Relaxed structures from a DFT study of CCHCHCCHC adsorbed on Ru(10-11)

They can include metastable forms and reference structures, such as a clean host or a free molecule. Learned potentials proposed many of the starting structures, and made any amorphous part.

A slab (C6H3Ru56), relaxed in rev-vdW-DF2 with the first 28 atoms held:
65
Lattice="9.7555 0 0 -4.8777 9.4871 0 0 0 22.5" pbc="T T F"
Ru 3.493 0 6
Ru 8.371 1.355 6
Ru 3.493 2.711 6
Ru -1.385 4.066 6
Ru 3.493 5.421 6
Ru -1.385 6.777 6
Ru 3.493 8.132 6
Ru 0.866 0 6.343
Ru 5.743 1.355 6.343
Ru 0.866 2.711 6.343
Ru 5.744 4.066 6.343
Ru 0.866 5.421 6.343
Ru 5.744 6.777 6.343
Ru 0.866 8.132 6.343
Ru 7.241 0 8.058
Ru 2.363 1.355 8.058
Ru 7.241 2.711 8.058
Ru 2.363 4.066 8.058
Ru -2.515 5.421 8.058
Ru 2.363 6.777 8.058
Ru -2.515 8.132 8.058
Ru 4.614 0 8.401
Ru -0.264 1.355 8.401
Ru 4.614 2.711 8.401
Ru -0.264 4.066 8.401
Ru 4.614 5.421 8.401
Ru -0.264 6.777 8.401
Ru 4.614 8.132 8.401
Ru 6.12 1.368 10.149
Ru 1.227 2.719 10.118
Ru 6.115 4.077 10.12
Ru 6.094 6.78 10.135
Ru 1.231 8.121 10.149
Ru 1.221 0.012 10.155
Ru 1.216 5.425 10.163
Ru 3.475 1.355 10.448
Ru -1.382 2.725 10.461
Ru 3.462 4.071 10.486
Ru -1.41 5.425 10.491
Ru 3.469 6.769 10.494
Ru -1.396 8.133 10.474
Ru 3.455 9.484 10.464
Ru 0.133 4.046 12.145
Ru 5.004 5.426 12.132
Ru 0.116 6.754 12.139
Ru 0.105 1.343 12.212
Ru 4.964 2.758 12.171
Ru 5.024 8.15 12.162
Ru 0.105 9.464 12.152
Ru 7.192 4.054 12.414
Ru 2.328 5.396 12.432
Ru -2.548 6.773 12.416
Ru 7.213 1.405 12.534
Ru 2.347 2.695 12.506
Ru -2.512 9.469 12.452
Ru 2.388 8.069 12.566
C 8.659 0.117 13.348
C 3.877 1.436 13.322
C 6.065 0.467 14.023
C 4.647 0.639 14.25
C 3.326 8.823 14.463
C 1.922 8.876 14.676
H 4.15 0.035 15.026
H 3.98 8.184 15.063
H 1.441 8.242 15.43

A slab (C6H3Ru56), relaxed in rev-vdW-DF2 with the first 28 atoms held:
65
Lattice="9.7555 0 0 -4.8777 9.4871 0 0 0 22.5" pbc="T T F"
Ru 3.493 0 6
Ru 8.371 1.355 6
Ru 3.493 2.711 6
Ru -1.385 4.066 6
Ru 3.493 5.421 6
Ru -1.385 6.777 6
Ru 3.493 8.132 6
Ru 0.866 0 6.343
Ru 5.743 1.355 6.343
Ru 0.866 2.711 6.343
Ru 5.744 4.066 6.343
Ru 0.866 5.421 6.343
Ru 5.744 6.777 6.343
Ru 0.866 8.132 6.343
Ru 7.241 0 8.058
Ru 2.363 1.355 8.058
Ru 7.241 2.711 8.058
Ru 2.363 4.066 8.058
Ru -2.515 5.421 8.058
Ru 2.363 6.777 8.058
Ru -2.515 8.132 8.058
Ru 4.614 0 8.401
Ru -0.264 1.355 8.401
Ru 4.614 2.711 8.401
Ru -0.264 4.066 8.401
Ru 4.614 5.421 8.401
Ru -0.264 6.777 8.401
Ru 4.614 8.132 8.401
Ru 1.207 0.006 10.139
Ru 1.228 2.717 10.141
Ru 6.105 4.072 10.115
Ru 1.24 5.411 10.129
Ru 1.229 8.158 10.125
Ru 6.087 1.362 10.158
Ru 6.098 6.775 10.16
Ru 3.5 4.05 10.449
Ru 8.35 0.011 10.504
Ru 3.465 1.365 10.495
Ru 8.343 2.719 10.497
Ru -1.393 5.43 10.461
Ru 3.463 6.782 10.464
Ru -1.404 8.14 10.473
Ru 4.979 0.028 12.145
Ru 0.134 1.355 12.147
Ru 5.001 2.726 12.146
Ru 0.17 6.788 12.13
Ru 0.108 4.053 12.206
Ru 4.979 5.453 12.209
Ru 5.018 8.104 12.184
Ru 7.207 1.385 12.428
Ru 2.355 2.695 12.433
Ru -2.55 9.477 12.416
Ru 7.193 4.079 12.476
Ru 2.375 5.371 12.485
Ru -2.461 6.805 12.487
Ru 2.371 8.212 12.536
C -1.127 5.387 13.316
C 3.733 6.728 13.359
C 1.094 6.143 13.927
C -0.005 5.203 14.207
C 3.136 7.411 14.487
C 1.742 7.201 14.676
H -0.019 4.544 15.087
H 3.69 8.101 15.13
H 1.202 7.758 15.451

A slab (C6H3Ru56), relaxed in rev-vdW-DF2 with the first 28 atoms held:
65
Lattice="9.7555 0 0 -4.8777 9.4871 0 0 0 22.5" pbc="T T F"
Ru 3.493 0 6
Ru 8.371 1.355 6
Ru 3.493 2.711 6
Ru -1.385 4.066 6
Ru 3.493 5.421 6
Ru -1.385 6.777 6
Ru 3.493 8.132 6
Ru 0.866 0 6.343
Ru 5.743 1.355 6.343
Ru 0.866 2.711 6.343
Ru 5.744 4.066 6.343
Ru 0.866 5.421 6.343
Ru 5.744 6.777 6.343
Ru 0.866 8.132 6.343
Ru 7.241 0 8.058
Ru 2.363 1.355 8.058
Ru 7.241 2.711 8.058
Ru 2.363 4.066 8.058
Ru -2.515 5.421 8.058
Ru 2.363 6.777 8.058
Ru -2.515 8.132 8.058
Ru 4.614 0 8.401
Ru -0.264 1.355 8.401
Ru 4.614 2.711 8.401
Ru -0.264 4.066 8.401
Ru 4.614 5.421 8.401
Ru -0.264 6.777 8.401
Ru 4.614 8.132 8.401
Ru 1.218 2.713 10.127
Ru 6.096 4.077 10.137
Ru 6.092 6.784 10.139
Ru 1.233 8.122 10.143
Ru 1.233 0.003 10.161
Ru 6.118 1.375 10.16
Ru 1.204 5.422 10.156
Ru 3.476 9.486 10.442
Ru 3.497 1.355 10.456
Ru -1.391 2.731 10.47
Ru 3.464 4.077 10.489
Ru -1.417 5.429 10.486
Ru 3.47 6.773 10.496
Ru -1.386 8.149 10.487
Ru 0.119 4.062 12.145
Ru 4.995 5.429 12.146
Ru 0.083 6.75 12.145
Ru 5.069 0.028 12.206
Ru 0.145 1.343 12.176
Ru 4.958 2.738 12.179
Ru 5.015 8.168 12.205
Ru 7.193 4.087 12.417
Ru 2.321 5.398 12.422
Ru -2.559 6.787 12.422
Ru 7.283 1.46 12.487
Ru 2.334 2.721 12.463
Ru 2.354 8.051 12.451
Ru -2.471 9.455 12.475
C 3.669 9.433 13.248
C 3.725 1.357 13.329
C 6.205 0.295 14.03
C 7.615 0.155 14.334
C 4.071 1.234 14.734
C 5.283 0.694 15.075
H 7.953 0.339 15.367
H 3.382 1.598 15.504
H 5.587 0.604 16.124

A slab (C6H3Ru56), relaxed in rev-vdW-DF2 with the first 28 atoms held:
65
Lattice="9.7555 0 0 -4.8777 9.4871 0 0 0 22.5" pbc="T T F"
Ru 3.493 0 6
Ru 8.371 1.355 6
Ru 3.493 2.711 6
Ru -1.385 4.066 6
Ru 3.493 5.421 6
Ru -1.385 6.777 6
Ru 3.493 8.132 6
Ru 0.866 0 6.343
Ru 5.743 1.355 6.343
Ru 0.866 2.711 6.343
Ru 5.744 4.066 6.343
Ru 0.866 5.421 6.343
Ru 5.744 6.777 6.343
Ru 0.866 8.132 6.343
Ru 7.241 0 8.058
Ru 2.363 1.355 8.058
Ru 7.241 2.711 8.058
Ru 2.363 4.066 8.058
Ru -2.515 5.421 8.058
Ru 2.363 6.777 8.058
Ru -2.515 8.132 8.058
Ru 4.614 0 8.401
Ru -0.264 1.355 8.401
Ru 4.614 2.711 8.401
Ru -0.264 4.066 8.401
Ru 4.614 5.421 8.401
Ru -0.264 6.777 8.401
Ru 4.614 8.132 8.401
Ru 1.208 0.001 10.137
Ru 6.113 1.364 10.121
Ru 1.21 2.712 10.147
Ru 1.228 5.419 10.13
Ru 6.088 6.781 10.144
Ru 6.098 4.091 10.173
Ru 1.235 8.132 10.162
Ru 3.491 1.351 10.481
Ru 8.345 2.737 10.483
Ru 3.463 4.08 10.478
Ru -1.394 5.447 10.464
Ru 3.46 6.78 10.491
Ru -1.409 8.137 10.455
Ru 3.469 9.464 10.478
Ru 0.148 1.338 12.135
Ru 4.995 2.721 12.14
Ru 0.105 4.06 12.142
Ru 4.995 8.131 12.149
Ru 4.986 0.046 12.159
Ru 4.986 5.47 12.157
Ru 0.127 6.763 12.178
Ru 2.33 2.708 12.403
Ru 2.349 5.373 12.426
Ru 2.362 0.003 12.473
Ru 7.316 1.355 12.451
Ru 7.203 4.093 12.545
Ru -2.529 6.764 12.479
Ru 2.373 8.113 12.558
C -1.049 8.074 13.317
C 6.256 2.675 13.683
C 5.953 0.252 13.948
C -0.053 7.583 14.252
C 6.483 1.492 14.471
C 1.152 8.395 14.48
H -0.26 6.76 14.944
H 7.096 1.501 15.382
H 1.771 8.165 15.36
